Relaxed structures: KMgCl3

In KMgCl3, one Cl atom in 24 (4-fold site) was replaced by Se or Te. All runs used one cell of 40 atoms, in which the atoms and the lattice relaxed.

KMgCl3 (P4/mbm), relaxed in HSE06:
{"group": "P4/mbm", "cell": {"a": 6.949, "c": 5.066}, "sites": [["Cl", "2b", 0, 0, 0.5], ["Cl", "4g", 0.2025, 0.7025, 0], ["K", "2c", 0, 0.5, 0.5], ["Mg", "2a", 0, 0, 0]]}

KMgCl3 (P4/mbm), relaxed in PBEsol:
{"group": "P4/mbm", "cell": {"a": 6.868, "c": 5.037}, "sites": [["Cl", "2b", 0, 0, 0.5], ["Cl", "4g", 0.1976, 0.6976, 0], ["K", "2c", 0, 0.5, 0.5], ["Mg", "2a", 0, 0, 0]]}

KMgCl3 (P4/mbm), relaxed in r2SCAN+D3(BJ):
{"group": "P4/mbm", "cell": {"a": 6.855, "c": 5.037}, "sites": [["Cl", "2b", 0, 0, 0.5], ["Cl", "4g", 0.1985, 0.6985, 0], ["K", "2c", 0, 0.5, 0.5], ["Mg", "2a", 0, 0, 0]]}

KMgCl3 (P4/mbm), relaxed in r2SCAN0:
{"group": "P4/mbm", "cell": {"a": 6.891, "c": 5.042}, "sites": [["Cl", "2b", 0, 0, 0.5], ["Cl", "4g", 0.2011, 0.7011, 0], ["K", "2c", 0, 0.5, 0.5], ["Mg", "2a", 0, 0, 0]]}

Se substituting for Cl (4-fold site) in KMgCl3 (P4/mbm), 1 in 24, spin-polarized, relaxed in HSE06:
{"group": "Fmm2", "cell": {"a": 10.195, "b": 19.836, "c": 19.579}, "sites": [["Cl", "4a", 0, 0, 0.1547], ["Cl", "4a", 0, 0, 0.6461], ["Cl", "4a", 0, 0, 0.8541], ["Cl", "8c", 0, 0.0997, 0.0015], ["Cl", "8c", 0, 0.1003, 0.4988], ["Cl", "8c", 0, 0.1472, 0.7494], ["Cl", "8c", 0, 0.1519, 0.2494], ["Cl", "8c", 0, 0.2493, 0.9013], ["Cl", "8c", 0, 0.2498, 0.601], ["Cl", "16e", 0.2459, 0.1304, 0.8754], ["Cl", "16e", 0.25, 0.1247, 0.6247], ["K", "8b", 0.25, 0.25, 0.0005], ["K", "8b", 0.25, 0.25, 0.2484], ["K", "8d", 0.2375, 0, 0.7489], ["K", "8d", 0.2482, 0, 0.9965], ["Mg", "8c", 0, 0.1244, 0.1254], ["Mg", "8c", 0, 0.1253, 0.624], ["Mg", "8c", 0, 0.1258, 0.8757], ["Mg", "8c", 0, 0.1307, 0.3743], ["Se", "4a", 0, 0, 0.3546]]}

Se substituting for Cl (4-fold site) in KMgCl3 (P4/mbm), 1 in 24, spin-polarized, relaxed in PBEsol:
{"group": "Fmm2", "cell": {"a": 10.138, "b": 19.593, "c": 19.33}, "sites": [["Cl", "4a", 0, 0, 0.1591], ["Cl", "4a", 0, 0, 0.6486], ["Cl", "4a", 0, 0, 0.8521], ["Cl", "8c", 0, 0.0967, 0.0015], ["Cl", "8c", 0, 0.0977, 0.4984], ["Cl", "8c", 0, 0.1498, 0.7496], ["Cl", "8c", 0, 0.1548, 0.2492], ["Cl", "8c", 0, 0.2491, 0.9043], ["Cl", "8c", 0, 0.2498, 0.5987], ["Cl", "16e", 0.2463, 0.1307, 0.8754], ["Cl", "16e", 0.25, 0.1246, 0.6245], ["K", "8b", 0.25, 0.25, 0.0007], ["K", "8b", 0.25, 0.25, 0.2481], ["K", "8d", 0.2384, 0, 0.7496], ["K", "8d", 0.2493, 0, 0.9939], ["Mg", "8c", 0, 0.1242, 0.1254], ["Mg", "8c", 0, 0.1251, 0.6241], ["Mg", "8c", 0, 0.1259, 0.8758], ["Mg", "8c", 0, 0.1308, 0.374], ["Se", "4a", 0, 0, 0.3535]]}

Se substituting for Cl (4-fold site) in KMgCl3 (P4/mbm), 1 in 24, spin-polarized, relaxed in r2SCAN:
{"group": "Fmm2", "cell": {"a": 10.183, "b": 19.721, "c": 19.463}, "sites": [["Cl", "4a", 0, 0, 0.1563], ["Cl", "4a", 0, 0, 0.6469], ["Cl", "4a", 0, 0, 0.8533], ["Cl", "8c", 0, 0.0986, 0.0015], ["Cl", "8c", 0, 0.0995, 0.4987], ["Cl", "8c", 0, 0.1482, 0.7495], ["Cl", "8c", 0, 0.1532, 0.2493], ["Cl", "8c", 0, 0.2491, 0.9025], ["Cl", "8c", 0, 0.2498, 0.6001], ["Cl", "16e", 0.2462, 0.1306, 0.8754], ["Cl", "16e", 0.25, 0.1246, 0.6246], ["K", "8b", 0.25, 0.25, 0.0006], ["K", "8b", 0.25, 0.25, 0.2483], ["K", "8d", 0.2379, 0, 0.7491], ["K", "8d", 0.2489, 0, 0.9958], ["Mg", "8c", 0, 0.1244, 0.1254], ["Mg", "8c", 0, 0.1253, 0.6241], ["Mg", "8c", 0, 0.1258, 0.8758], ["Mg", "8c", 0, 0.1307, 0.3741], ["Se", "4a", 0, 0, 0.3538]]}

Se substituting for Cl (4-fold site) in KMgCl3 (P4/mbm), 1 in 24, spin-polarized, relaxed in r2SCAN+D3(BJ):
{"group": "Fmm2", "cell": {"a": 10.137, "b": 19.564, "c": 19.304}, "sites": [["Cl", "4a", 0, 0, 0.1476], ["Cl", "4a", 0, 0, 0.3523], ["Cl", "4a", 0, 0, 0.8422], ["Cl", "8c", 0, 0.0973, 0.9985], ["Cl", "8c", 0, 0.0986, 0.5014], ["Cl", "8c", 0, 0.1492, 0.2505], ["Cl", "8c", 0, 0.1545, 0.7507], ["Cl", "8c", 0, 0.249, 0.0964], ["Cl", "8c", 0, 0.2498, 0.4009], ["Cl", "16e", 0.2465, 0.1306, 0.1246], ["Cl", "16e", 0.25, 0.1245, 0.8754], ["K", "8b", 0.25, 0.25, 0.2519], ["K", "8b", 0.25, 0.25, 0.4993], ["K", "8d", 0.2381, 0, 0.2507], ["K", "8d", 0.2494, 0, 0.0044], ["Mg", "8c", 0, 0.1243, 0.8745], ["Mg", "8c", 0, 0.1252, 0.376], ["Mg", "8c", 0, 0.1258, 0.1242], ["Mg", "8c", 0, 0.1308, 0.626], ["Se", "4a", 0, 0, 0.6473]]}

Se substituting for Cl (4-fold site) in KMgCl3 (P4/mbm), 1 in 24, spin-polarized, relaxed in r2SCAN0:
{"group": "Fmm2", "cell": {"a": 10.144, "b": 19.676, "c": 19.414}, "sites": [["Cl", "4a", 0, 0, 0.1558], ["Cl", "4a", 0, 0, 0.6463], ["Cl", "4a", 0, 0, 0.8535], ["Cl", "8c", 0, 0.0989, 0.0015], ["Cl", "8c", 0, 0.1, 0.4987], ["Cl", "8c", 0, 0.1478, 0.7495], ["Cl", "8c", 0, 0.1531, 0.2493], ["Cl", "8c", 0, 0.249, 0.9021], ["Cl", "8c", 0, 0.2498, 0.6003], ["Cl", "16e", 0.2464, 0.1305, 0.8754], ["Cl", "16e", 0.25, 0.1246, 0.1247], ["K", "8b", 0.25, 0.25, 0.0006], ["K", "8b", 0.25, 0.25, 0.2483], ["K", "8d", 0.2375, 0, 0.7489], ["K", "8d", 0.249, 0, 0.9965], ["Mg", "8c", 0, 0.1244, 0.1255], ["Mg", "8c", 0, 0.1253, 0.6239], ["Mg", "8c", 0, 0.1257, 0.8758], ["Mg", "8c", 0, 0.1309, 0.3741], ["Se", "4a", 0, 0, 0.3537]]}

Te substituting for Cl (4-fold site) in KMgCl3 (P4/mbm), 1 in 24, spin-polarized, relaxed in HSE06:
{"group": "Fmm2", "cell": {"a": 10.199, "b": 20.103, "c": 19.595}, "sites": [["Cl", "4a", 0, 0, 0.1438], ["Cl", "4a", 0, 0, 0.3603], ["Cl", "4a", 0, 0, 0.8432], ["Cl", "8c", 0, 0.099, 0.9973], ["Cl", "8c", 0, 0.1032, 0.5014], ["Cl", "8c", 0, 0.1438, 0.2509], ["Cl", "8c", 0, 0.1565, 0.7511], ["Cl", "8c", 0, 0.2473, 0.0974], ["Cl", "8c", 0, 0.2497, 0.3986], ["Cl", "16e", 0.2446, 0.1337, 0.1237], ["Cl", "16e", 0.2497, 0.1246, 0.8748], ["K", "8b", 0.25, 0.25, 0.2519], ["K", "8b", 0.25, 0.25, 0.4989], ["K", "8d", 0.2261, 0, 0.2552], ["K", "8d", 0.2494, 0, 0.0019], ["Mg", "8c", 0, 0.1244, 0.8737], ["Mg", "8c", 0, 0.1254, 0.1233], ["Mg", "8c", 0, 0.1265, 0.3769], ["Mg", "8c", 0, 0.1364, 0.6258], ["Te", "4a", 0, 0, 0.65]]}

Te substituting for Cl (4-fold site) in KMgCl3 (P4/mbm), 1 in 24, spin-polarized, relaxed in PBEsol:
{"group": "Fmm2", "cell": {"a": 10.149, "b": 19.84, "c": 19.341}, "sites": [["Cl", "4a", 0, 0, 0.162], ["Cl", "4a", 0, 0, 0.6412], ["Cl", "4a", 0, 0, 0.8546], ["Cl", "8c", 0, 0.0958, 0.0031], ["Cl", "8c", 0, 0.1003, 0.4979], ["Cl", "8c", 0, 0.1459, 0.7494], ["Cl", "8c", 0, 0.1599, 0.2488], ["Cl", "8c", 0, 0.2469, 0.9059], ["Cl", "8c", 0, 0.2498, 0.5992], ["Cl", "16e", 0.2452, 0.1339, 0.8767], ["Cl", "16e", 0.2498, 0.1245, 0.1251], ["K", "8b", 0.25, 0.25, 0.0014], ["K", "8b", 0.25, 0.25, 0.2481], ["K", "8d", 0.2252, 0, 0.7448], ["K", "8d", 0.249, 0, 0.4947], ["Mg", "8c", 0, 0.1243, 0.1267], ["Mg", "8c", 0, 0.1254, 0.8771], ["Mg", "8c", 0, 0.1263, 0.6231], ["Mg", "8c", 0, 0.1363, 0.3741], ["Te", "4a", 0, 0, 0.3462]]}

Te substituting for Cl (4-fold site) in KMgCl3 (P4/mbm), 1 in 24, spin-polarized, relaxed in r2SCAN:
{"group": "Fmm2", "cell": {"a": 10.187, "b": 19.992, "c": 19.491}, "sites": [["Cl", "4a", 0, 0, 0.1581], ["Cl", "4a", 0, 0, 0.64], ["Cl", "4a", 0, 0, 0.8556], ["Cl", "8c", 0, 0.0979, 0.0028], ["Cl", "8c", 0, 0.1027, 0.4985], ["Cl", "8c", 0, 0.1446, 0.7492], ["Cl", "8c", 0, 0.1578, 0.2488], ["Cl", "8c", 0, 0.2471, 0.9038], ["Cl", "8c", 0, 0.2499, 0.6006], ["Cl", "16e", 0.245, 0.1341, 0.8763], ["Cl", "16e", 0.2498, 0.1245, 0.1252], ["K", "8b", 0.25, 0.25, 0.0012], ["K", "8b", 0.25, 0.25, 0.248], ["K", "8d", 0.2259, 0, 0.7447], ["K", "8d", 0.2496, 0, 0.4975], ["Mg", "8c", 0, 0.1245, 0.1264], ["Mg", "8c", 0, 0.1254, 0.8769], ["Mg", "8c", 0, 0.1265, 0.6232], ["Mg", "8c", 0, 0.1365, 0.3741], ["Te", "4a", 0, 0, 0.3489]]}

Te substituting for Cl (4-fold site) in KMgCl3 (P4/mbm), 1 in 24, spin-polarized, relaxed in r2SCAN+D3(BJ):
{"group": "Fmm2", "cell": {"a": 10.139, "b": 19.828, "c": 19.335}, "sites": [["Cl", "4a", 0, 0, 0.1592], ["Cl", "4a", 0, 0, 0.6407], ["Cl", "4a", 0, 0, 0.8547], ["Cl", "8c", 0, 0.0967, 0.0028], ["Cl", "8c", 0, 0.1018, 0.4984], ["Cl", "8c", 0, 0.1457, 0.7493], ["Cl", "8c", 0, 0.1589, 0.2488], ["Cl", "8c", 0, 0.2469, 0.9051], ["Cl", "8c", 0, 0.25, 0.5998], ["Cl", "16e", 0.2453, 0.134, 0.8763], ["Cl", "16e", 0.2498, 0.1245, 0.1251], ["K", "8b", 0.25, 0.25, 0.0015], ["K", "8b", 0.25, 0.25, 0.2477], ["K", "8d", 0.2261, 0, 0.7448], ["K", "8d", 0.249, 0, 0.4969], ["Mg", "8c", 0, 0.1244, 0.1264], ["Mg", "8c", 0, 0.1253, 0.8769], ["Mg", "8c", 0, 0.1265, 0.6232], ["Mg", "8c", 0, 0.1366, 0.3741], ["Te", "4a", 0, 0, 0.3479]]}

Te substituting for Cl (4-fold site) in KMgCl3 (P4/mbm), 1 in 24, spin-polarized, relaxed in r2SCAN0:
{"group": "Fmm2", "cell": {"a": 10.146, "b": 19.944, "c": 19.443}, "sites": [["Cl", "4a", 0, 0, 0.1573], ["Cl", "4a", 0, 0, 0.6396], ["Cl", "4a", 0, 0, 0.8557], ["Cl", "8c", 0, 0.0982, 0.0027], ["Cl", "8c", 0, 0.1031, 0.4985], ["Cl", "8c", 0, 0.1443, 0.7492], ["Cl", "8c", 0, 0.1575, 0.2489], ["Cl", "8c", 0, 0.247, 0.9035], ["Cl", "8c", 0, 0.2499, 0.6009], ["Cl", "16e", 0.2451, 0.134, 0.8763], ["Cl", "16e", 0.2498, 0.1246, 0.1252], ["K", "8b", 0.25, 0.25, 0.0012], ["K", "8b", 0.25, 0.25, 0.248], ["K", "8d", 0.2258, 0, 0.7446], ["K", "8d", 0.2497, 0, 0.4982], ["Mg", "8c", 0, 0.1245, 0.1264], ["Mg", "8c", 0, 0.1253, 0.8768], ["Mg", "8c", 0, 0.1266, 0.6231], ["Mg", "8c", 0, 0.1366, 0.3742], ["Te", "4a", 0, 0, 0.3493]]}
